Relaxed structures from a DFT study of these cases:
- Mg in place of one Al atom in the top plane of the Al/Co-terminated CoAl(110) surface
- Mg in place of one Al atom 2.1 Å below the Al/Co-terminated CoAl(110) surface
- Mg in place of one Al atom 4.1 Å below the Al/Co-terminated CoAl(110) surface

They can include metastable forms, forms that only their symmetry keeps from distorting, and reference structures, such as a clean host or a free molecule. Many lattices were held, and may come from another functional. Learned potentials proposed many of the starting structures, and made any amorphous part.

A slab (35 Al, 36 Co and 1 Mg atoms), relaxed in rev-vdW-DF2 with the first 24 atoms held:
72
Lattice="8.509 0 0 -2.8363 8.0223 0 0 0 23.5" pbc="T T F"
Al 0 0 5.5
Co 6.145 0.669 5.5
Al 3.782 1.337 5.5
Co 1.418 2.006 5.5
Al -0.945 2.674 5.5
Co 5.2 3.343 5.5
Al 2.836 4.011 5.5
Co 0.473 4.68 5.5
Al -1.891 5.348 5.5
Co 4.255 6.017 5.5
Al 1.891 6.685 5.5
Co -0.473 7.354 5.5
Co 4.255 0 7.506
Al 1.891 0.669 7.506
Co -0.473 1.337 7.506
Al 5.673 2.006 7.506
Co 3.309 2.674 7.506
Al 0.945 3.343 7.506
Co -1.418 4.011 7.506
Al 4.727 4.68 7.506
Co 2.364 5.348 7.506
Al 0 6.017 7.506
Co -2.364 6.685 7.506
Al 3.782 7.354 7.506
Al 8.507 0.002 9.505
Co 6.145 0.671 9.514
Al 3.783 1.337 9.507
Co 1.418 2.006 9.509
Al -0.946 2.674 9.507
Co 5.201 3.34 9.514
Al 2.839 4.009 9.505
Co 0.474 4.679 9.508
Al 6.618 5.345 9.505
Co 4.255 6.017 9.514
Al 1.891 6.688 9.505
Co -0.474 7.354 9.508
Co 4.252 0.005 11.508
Al 1.893 0.67 11.524
Co -0.473 1.342 11.508
Al 5.673 2.006 11.544
Co 3.31 2.669 11.508
Al 0.944 3.342 11.523
Co -1.415 4.006 11.508
Al 4.731 4.67 11.532
Co 2.367 5.349 11.497
Al 0 6.017 11.518
Co 6.143 6.685 11.497
Al 3.779 7.364 11.532
Co 6.147 0.666 13.536
Co 1.418 2.006 13.498
Co 5.199 3.345 13.536
Al 2.831 4.017 13.506
Co 0.469 4.678 13.496
Al -1.892 5.358 13.507
Co 4.255 6.017 13.502
Al 1.892 6.676 13.507
Co -0.468 7.355 13.496
Al -2.83 8.017 13.506
Al 3.794 1.345 13.558
Al 7.551 2.667 13.558
Co -0.402 1.283 15.434
Co 3.239 2.729 15.434
Co -1.409 4.087 15.428
Co 2.353 5.339 15.435
Co -2.352 6.695 15.435
Co 1.41 7.947 15.428
Al 1.928 0.668 15.641
Al 0.909 3.344 15.641
Al 4.719 4.704 15.639
Al 0 6.017 15.645
Al 3.791 7.33 15.639
Mg 5.673 2.006 15.997

A slab (35 Al, 36 Co and 1 Mg atoms), relaxed in rev-vdW-DF2 with the first 24 atoms held:
72
Lattice="8.509 0 0 -2.8363 8.0223 0 0 0 23.5" pbc="T T F"
Al 0 0 5.5
Co 6.145 0.669 5.5
Al 3.782 1.337 5.5
Co 1.418 2.006 5.5
Al -0.945 2.674 5.5
Co 5.2 3.343 5.5
Al 2.836 4.011 5.5
Co 0.473 4.68 5.5
Al -1.891 5.348 5.5
Co 4.255 6.017 5.5
Al 1.891 6.685 5.5
Co -0.473 7.354 5.5
Co 4.255 0 7.506
Al 1.891 0.669 7.506
Co -0.473 1.337 7.506
Al 5.673 2.006 7.506
Co 3.309 2.674 7.506
Al 0.945 3.343 7.506
Co -1.418 4.011 7.506
Al 4.727 4.68 7.506
Co 2.364 5.348 7.506
Al 0 6.017 7.506
Co -2.364 6.685 7.506
Al 3.782 7.354 7.506
Al 0 0 9.507
Co 6.147 0.67 9.51
Al 3.783 1.334 9.503
Co 1.416 2.005 9.509
Al -0.944 2.675 9.509
Co 5.202 3.343 9.51
Al 2.836 4.011 9.508
Co 0.47 4.679 9.51
Al 6.617 5.347 9.509
Co 4.256 6.018 9.51
Al 1.89 6.689 9.503
Co -0.475 7.353 9.51
Co 4.254 0 11.51
Al 1.892 0.666 11.526
Co -0.472 1.337 11.507
Al 5.675 2.004 11.527
Co 3.318 2.65 11.479
Al 0.953 3.346 11.538
Co -1.418 4.011 11.509
Al 4.719 4.677 11.538
Co 2.354 5.373 11.479
Al -0.002 6.018 11.527
Co -2.364 6.686 11.507
Al 3.781 7.356 11.526
Al 0 0 13.532
Co 6.148 0.67 13.513
Al 3.781 1.342 13.536
Co 1.399 1.966 13.519
Al -0.936 2.672 13.532
Co 5.243 3.324 13.521
Mg 2.836 4.011 13.549
Co 0.429 4.699 13.521
Al 6.609 5.351 13.532
Co 4.273 6.057 13.52
Al 1.892 6.681 13.536
Co -0.475 7.353 13.513
Co 4.255 0 15.46
Co -0.466 1.341 15.457
Co 3.33 2.617 15.517
Co -1.418 4.011 15.46
Co 2.343 5.406 15.517
Co 6.139 6.682 15.457
Al 0.962 3.349 15.641
Al 4.711 4.673 15.641
Al 1.885 0.653 15.66
Al 5.687 1.998 15.659
Al -0.015 6.025 15.659
Al 3.787 7.37 15.66

A slab (35 Al, 36 Co and 1 Mg atoms), relaxed in rev-vdW-DF2 with the first 24 atoms held:
72
Lattice="8.509 0 0 -2.8363 8.0223 0 0 0 23.5" pbc="T T F"
Al 0 0 5.5
Co 6.145 0.669 5.5
Al 3.782 1.337 5.5
Co 1.418 2.006 5.5
Al -0.945 2.674 5.5
Co 5.2 3.343 5.5
Al 2.836 4.011 5.5
Co 0.473 4.68 5.5
Al -1.891 5.348 5.5
Co 4.255 6.017 5.5
Al 1.891 6.685 5.5
Co -0.473 7.354 5.5
Co 4.255 0 7.506
Al 1.891 0.669 7.506
Co -0.473 1.337 7.506
Al 5.673 2.006 7.506
Co 3.309 2.674 7.506
Al 0.945 3.343 7.506
Co -1.418 4.011 7.506
Al 4.727 4.68 7.506
Co 2.364 5.348 7.506
Al 0 6.017 7.506
Co -2.364 6.685 7.506
Al 3.782 7.354 7.506
Al 8.507 0.001 9.511
Co 6.146 0.669 9.51
Al 3.782 1.339 9.511
Co 1.418 2.005 9.516
Al -0.946 2.672 9.511
Co 5.199 3.342 9.51
Al 2.838 4.01 9.511
Co 0.481 4.654 9.48
Al -1.885 5.35 9.518
Co 4.254 6.017 9.51
Al 1.885 6.683 9.518
Co -0.482 7.379 9.48
Co 4.279 0.038 11.52
Al 1.893 0.661 11.538
Co 8.036 1.336 11.518
Al 5.672 2.005 11.534
Co 3.309 2.674 11.518
Al 0.943 3.349 11.538
Co 7.066 3.972 11.519
Al 4.734 4.677 11.534
Co 2.408 5.334 11.52
Mg 0 6.016 11.537
Co 6.1 6.699 11.519
Al 3.774 7.356 11.534
Al 8.504 0.001 13.541
Co 6.144 0.668 13.525
Al 3.783 1.341 13.542
Co 1.418 2.005 13.526
Al 7.562 2.67 13.541
Co 5.2 3.342 13.525
Al 2.84 4.009 13.542
Al -1.884 5.351 13.537
Co 4.254 6.016 13.525
Al 1.882 6.681 13.536
Co 0.483 4.648 13.575
Co -0.485 7.385 13.575
Co 4.255 0.001 15.466
Co 8.033 1.335 15.463
Co 3.31 2.674 15.464
Co 7.087 4.008 15.466
Co 2.366 5.347 15.467
Co 6.141 6.685 15.467
Al 1.888 0.673 15.673
Al 5.671 2.005 15.66
Al 0.946 3.336 15.673
Al 4.728 4.679 15.656
Al -0.002 6.016 15.669
Al 3.779 7.353 15.655
